Relaxed structures from a DFT study of SiH2Cl adsorbed on Co/Si-terminated CoSi(100)

They can include metastable forms and reference structures, such as a clean host or a free molecule. Learned potentials proposed many of the starting structures, and made any amorphous part.

A slab (ClCo48H2Si49), relaxed in rev-vdW-DF2 with the first 48 atoms held:
100
Lattice="12.4992 0 0 -3.1248 9.3744 0 0 0 25" pbc="T T F"
Co 0 2.219 6
Co 6.25 2.219 6
Co 3.125 5.344 6
Co 9.374 5.344 6
Co 0 8.469 6
Co 6.25 8.469 6
Si 0.983 0 6.055
Si 7.232 0 6.055
Si 4.107 3.125 6.055
Si 10.357 3.125 6.055
Si 0.983 6.25 6.055
Si 7.232 6.25 6.055
Si 4.687 0.58 6.874
Si 10.937 0.58 6.874
Co 2.468 1.562 6.929
Co 8.718 1.562 6.929
Si 1.562 3.704 6.874
Si 7.812 3.704 6.874
Co -0.657 4.687 6.929
Co 5.593 4.687 6.929
Si -1.562 6.829 6.874
Si 4.687 6.829 6.874
Co 2.468 7.812 6.929
Co 8.718 7.812 6.929
Co 4.687 2.468 8.21
Co 10.937 2.468 8.21
Co 1.562 5.593 8.21
Co 7.812 5.593 8.21
Co -1.562 8.718 8.21
Co 4.687 8.718 8.21
Si 0.58 1.562 8.264
Si 6.829 1.562 8.264
Si 3.704 4.687 8.264
Si 9.954 4.687 8.264
Si 0.58 7.812 8.264
Si 6.829 7.812 8.264
Co 5.344 0 9.139
Co 11.594 0 9.139
Si 3.125 0.983 9.084
Si 9.374 0.983 9.084
Co 2.219 3.125 9.139
Co 8.469 3.125 9.139
Si 0 4.107 9.084
Si 6.25 4.107 9.084
Co -0.906 6.25 9.139
Co 5.344 6.25 9.139
Si 3.125 7.232 9.084
Si 9.374 7.232 9.084
Co 0.008 2.213 10.431
Co 6.258 2.216 10.424
Co 3.136 5.333 10.425
Co 9.384 5.353 10.433
Co 0.014 8.465 10.422
Co 6.269 8.468 10.432
Si 0.991 0 10.491
Si 4.111 3.119 10.496
Si 10.359 3.134 10.484
Si 0.982 6.246 10.491
Si 7.236 6.256 10.497
Si 4.103 9.371 10.483
Si 4.699 0.568 11.304
Si 10.966 0.58 11.298
Co 2.501 1.534 11.307
Co 8.715 1.569 11.298
Si 1.57 3.69 11.302
Si 7.826 3.692 11.319
Co -0.644 4.659 11.316
Co 5.618 4.65 11.315
Si -1.551 6.835 11.3
Si 4.695 6.796 11.302
Co 2.481 7.78 11.309
Co 8.727 7.817 11.35
Co 4.753 2.489 12.628
Co 11.023 2.487 12.649
Co 1.608 5.612 12.604
Co 7.842 5.593 12.619
Co -1.513 8.743 12.618
Co 4.702 8.695 12.588
Si 0.635 1.522 12.825
Si 3.729 4.665 12.836
Si 9.961 4.732 12.783
Si 6.864 1.546 12.869
Si 6.866 7.745 12.855
Si 0.611 7.795 12.854
Si 9.382 0.817 13.304
Co 2.217 3.066 13.404
Co -0.926 6.212 13.404
Co 5.337 6.17 13.425
Co 2.217 9.318 13.401
Si 3.228 0.945 13.478
Co 8.578 2.995 13.539
Si 0.116 4.077 13.475
Si 6.356 4.051 13.483
Si 3.206 7.171 13.475
Si 9.463 7.222 13.502
Co 8.407 9.345 13.509
Si 10.417 2.789 14.816
H 8.668 3.058 15.11
Cl 11.174 0.915 15.773
H 10.867 3.737 15.88

A slab (ClCo48H2Si49), relaxed in rev-vdW-DF2 with the first 48 atoms held:
100
Lattice="12.4992 0 0 -3.1248 9.3744 0 0 0 25" pbc="T T F"
Co 0 2.219 6
Co 6.25 2.219 6
Co 3.125 5.344 6
Co 9.374 5.344 6
Co 0 8.469 6
Co 6.25 8.469 6
Si 0.983 0 6.055
Si 7.232 0 6.055
Si 4.107 3.125 6.055
Si 10.357 3.125 6.055
Si 0.983 6.25 6.055
Si 7.232 6.25 6.055
Si 4.687 0.58 6.874
Si 10.937 0.58 6.874
Co 2.468 1.562 6.929
Co 8.718 1.562 6.929
Si 1.562 3.704 6.874
Si 7.812 3.704 6.874
Co -0.657 4.687 6.929
Co 5.593 4.687 6.929
Si -1.562 6.829 6.874
Si 4.687 6.829 6.874
Co 2.468 7.812 6.929
Co 8.718 7.812 6.929
Co 4.687 2.468 8.21
Co 10.937 2.468 8.21
Co 1.562 5.593 8.21
Co 7.812 5.593 8.21
Co -1.562 8.718 8.21
Co 4.687 8.718 8.21
Si 0.58 1.562 8.264
Si 6.829 1.562 8.264
Si 3.704 4.687 8.264
Si 9.954 4.687 8.264
Si 0.58 7.812 8.264
Si 6.829 7.812 8.264
Co 5.344 0 9.139
Co 11.594 0 9.139
Si 3.125 0.983 9.084
Si 9.374 0.983 9.084
Co 2.219 3.125 9.139
Co 8.469 3.125 9.139
Si 0 4.107 9.084
Si 6.25 4.107 9.084
Co -0.906 6.25 9.139
Co 5.344 6.25 9.139
Si 3.125 7.232 9.084
Si 9.374 7.232 9.084
Co 0.015 2.237 10.43
Co 6.261 2.209 10.43
Co 3.127 5.338 10.445
Co 9.386 5.336 10.423
Co 0.003 8.461 10.41
Co 6.264 8.462 10.422
Si 0.978 0.012 10.474
Si 7.234 -0.001 10.488
Si 4.111 3.118 10.496
Si 10.356 3.133 10.5
Si 0.987 6.235 10.498
Si 7.239 6.24 10.495
Si 4.707 0.573 11.319
Si 10.94 0.564 11.302
Co 8.727 1.528 11.317
Co 2.477 1.55 11.29
Si 1.574 3.715 11.318
Si 7.825 3.683 11.306
Co 5.624 4.647 11.309
Si -1.568 6.815 11.308
Si 4.722 6.815 11.282
Co 2.494 7.785 11.322
Co 8.736 7.784 11.306
Co -0.64 4.69 11.358
Co 4.723 2.475 12.626
Co 10.965 2.469 12.603
Co 7.882 5.606 12.618
Si 0.544 7.856 12.646
Co 4.744 8.734 12.604
Co -1.545 8.751 12.588
Co 1.651 5.657 12.735
Si 6.874 7.798 12.848
Si 0.614 1.54 12.85
Si 6.831 1.496 12.88
Si 3.774 4.639 12.857
Si 9.994 4.668 12.885
Si 3.164 0.974 13.449
Co 2.192 3.101 13.423
Co 8.457 3.055 13.405
Co 5.383 6.18 13.378
Si 3.313 7.144 13.419
Co 8.467 9.315 13.413
Si 9.467 0.93 13.477
Si 0.056 3.986 13.461
Si 6.36 4.048 13.47
Co -0.851 6.213 13.521
Si 9.468 7.202 13.471
Co 2.155 9.24 13.489
Si 0.949 6.161 14.857
H -0.745 6.461 15.086
Cl 1.652 8.18 15.65
H 1.275 5.38 16.082

A slab (ClCo48H2Si49), relaxed in rev-vdW-DF2 with the first 48 atoms held:
100
Lattice="12.4992 0 0 -3.1248 9.3744 0 0 0 25" pbc="T T F"
Co 0 2.219 6
Co 6.25 2.219 6
Co 3.125 5.344 6
Co 9.374 5.344 6
Co 0 8.469 6
Co 6.25 8.469 6
Si 0.983 0 6.055
Si 7.232 0 6.055
Si 4.107 3.125 6.055
Si 10.357 3.125 6.055
Si 0.983 6.25 6.055
Si 7.232 6.25 6.055
Si 4.687 0.58 6.874
Si 10.937 0.58 6.874
Co 2.468 1.562 6.929
Co 8.718 1.562 6.929
Si 1.562 3.704 6.874
Si 7.812 3.704 6.874
Co -0.657 4.687 6.929
Co 5.593 4.687 6.929
Si -1.562 6.829 6.874
Si 4.687 6.829 6.874
Co 2.468 7.812 6.929
Co 8.718 7.812 6.929
Co 4.687 2.468 8.21
Co 10.937 2.468 8.21
Co 1.562 5.593 8.21
Co 7.812 5.593 8.21
Co -1.562 8.718 8.21
Co 4.687 8.718 8.21
Si 0.58 1.562 8.264
Si 6.829 1.562 8.264
Si 3.704 4.687 8.264
Si 9.954 4.687 8.264
Si 0.58 7.812 8.264
Si 6.829 7.812 8.264
Co 5.344 0 9.139
Co 11.594 0 9.139
Si 3.125 0.983 9.084
Si 9.374 0.983 9.084
Co 2.219 3.125 9.139
Co 8.469 3.125 9.139
Si 0 4.107 9.084
Si 6.25 4.107 9.084
Co -0.906 6.25 9.139
Co 5.344 6.25 9.139
Si 3.125 7.232 9.084
Si 9.374 7.232 9.084
Co 0.01 2.211 10.424
Co 6.258 2.216 10.412
Co 3.129 5.349 10.424
Co 9.392 5.337 10.424
Co 0.018 8.47 10.426
Co 6.281 8.484 10.419
Si 7.243 0.002 10.479
Si 4.101 3.127 10.476
Si 10.354 3.119 10.512
Si 7.24 6.248 10.48
Si 0.98 6.256 10.506
Si -2.135 9.369 10.496
Si 4.693 0.568 11.326
Si 10.968 0.564 11.303
Co 2.482 1.535 11.317
Si 1.559 3.693 11.306
Si 7.825 3.701 11.307
Co -0.646 4.652 11.319
Co 5.595 4.675 11.284
Si -1.544 6.81 11.305
Si 4.69 6.814 11.291
Co 2.47 7.814 11.341
Co 8.747 7.773 11.309
Co 8.738 1.55 11.381
Co 4.715 2.513 12.584
Co 10.957 2.451 12.632
Co 1.599 5.609 12.62
Co 7.845 5.602 12.593
Co -1.487 8.73 12.613
Co 4.754 8.694 12.554
Si 6.826 1.552 12.699
Si 3.718 4.679 12.835
Si 6.87 7.768 12.833
Si 0.605 1.542 12.855
Si 9.965 4.636 12.904
Si 0.642 7.806 12.913
Co 2.207 3.069 13.416
Si 6.283 4.093 13.433
Co -0.908 6.188 13.402
Co 5.33 6.197 13.41
Co 8.516 9.276 13.39
Si 9.517 0.81 13.544
Si 3.234 0.96 13.476
Co 8.37 3.065 13.55
Si 0.078 4.053 13.475
Si 3.223 7.198 13.478
Si 9.493 7.159 13.457
Co 2.272 9.351 13.515
H 8.405 3.394 15.078
Si 8.261 1.651 15.298
Cl 6.326 0.677 15.7
H 8.745 1.72 16.707

A slab (ClCo48H2Si49), relaxed in rev-vdW-DF2 with the first 48 atoms held:
100
Lattice="12.4992 0 0 -3.1248 9.3744 0 0 0 25" pbc="T T F"
Co 0 2.219 6
Co 6.25 2.219 6
Co 3.125 5.344 6
Co 9.374 5.344 6
Co 0 8.469 6
Co 6.25 8.469 6
Si 0.983 0 6.055
Si 7.232 0 6.055
Si 4.107 3.125 6.055
Si 10.357 3.125 6.055
Si 0.983 6.25 6.055
Si 7.232 6.25 6.055
Si 4.687 0.58 6.874
Si 10.937 0.58 6.874
Co 2.468 1.562 6.929
Co 8.718 1.562 6.929
Si 1.562 3.704 6.874
Si 7.812 3.704 6.874
Co -0.657 4.687 6.929
Co 5.593 4.687 6.929
Si -1.562 6.829 6.874
Si 4.687 6.829 6.874
Co 2.468 7.812 6.929
Co 8.718 7.812 6.929
Co 4.687 2.468 8.21
Co 10.937 2.468 8.21
Co 1.562 5.593 8.21
Co 7.812 5.593 8.21
Co -1.562 8.718 8.21
Co 4.687 8.718 8.21
Si 0.58 1.562 8.264
Si 6.829 1.562 8.264
Si 3.704 4.687 8.264
Si 9.954 4.687 8.264
Si 0.58 7.812 8.264
Si 6.829 7.812 8.264
Co 5.344 0 9.139
Co 11.594 0 9.139
Si 3.125 0.983 9.084
Si 9.374 0.983 9.084
Co 2.219 3.125 9.139
Co 8.469 3.125 9.139
Si 0 4.107 9.084
Si 6.25 4.107 9.084
Co -0.906 6.25 9.139
Co 5.344 6.25 9.139
Si 3.125 7.232 9.084
Si 9.374 7.232 9.084
Co 0.015 2.215 10.432
Co 6.259 2.216 10.434
Co 9.384 5.338 10.422
Co 3.134 5.352 10.443
Co 0.013 8.464 10.425
Co 6.259 8.458 10.422
Si 4.111 3.141 10.479
Si 10.363 3.124 10.489
Si 7.229 6.248 10.49
Si 0.987 6.256 10.51
Si -2.147 9.368 10.48
Si 4.115 9.369 10.488
Si 4.707 0.593 11.271
Si 10.942 0.565 11.302
Co 8.755 1.534 11.294
Co 2.486 1.562 11.282
Si 1.579 3.697 11.335
Si 7.82 3.699 11.299
Co -0.63 4.653 11.313
Co 5.605 4.656 11.325
Si -1.556 6.798 11.301
Si 4.689 6.821 11.311
Co 8.728 7.782 11.312
Co 2.461 7.838 11.369
Co 10.982 2.491 12.614
Co 1.607 5.614 12.646
Co 7.855 5.618 12.603
Co -1.553 8.698 12.588
Co 4.724 8.731 12.615
Co 4.758 2.46 12.67
Si 0.585 1.542 12.823
Si 6.918 1.516 12.776
Si 3.724 4.666 12.835
Si 9.979 4.67 12.841
Si 6.847 7.793 12.843
Si 0.615 7.757 12.881
Si 3.107 0.826 13.3
Co 8.457 3.073 13.397
Co -0.916 6.179 13.415
Co 5.315 6.206 13.421
Co 8.454 9.316 13.408
Si 9.469 0.949 13.479
Co 2.244 2.984 13.483
Si 0.102 4.059 13.478
Si 6.355 4.1 13.482
Si 3.203 7.216 13.513
Si 9.455 7.171 13.477
Co 5.297 0.014 13.554
Si 5.049 1.863 14.841
H 5.3 0.127 15.133
Cl 3.179 2.469 15.841
H 6.017 2.329 15.878
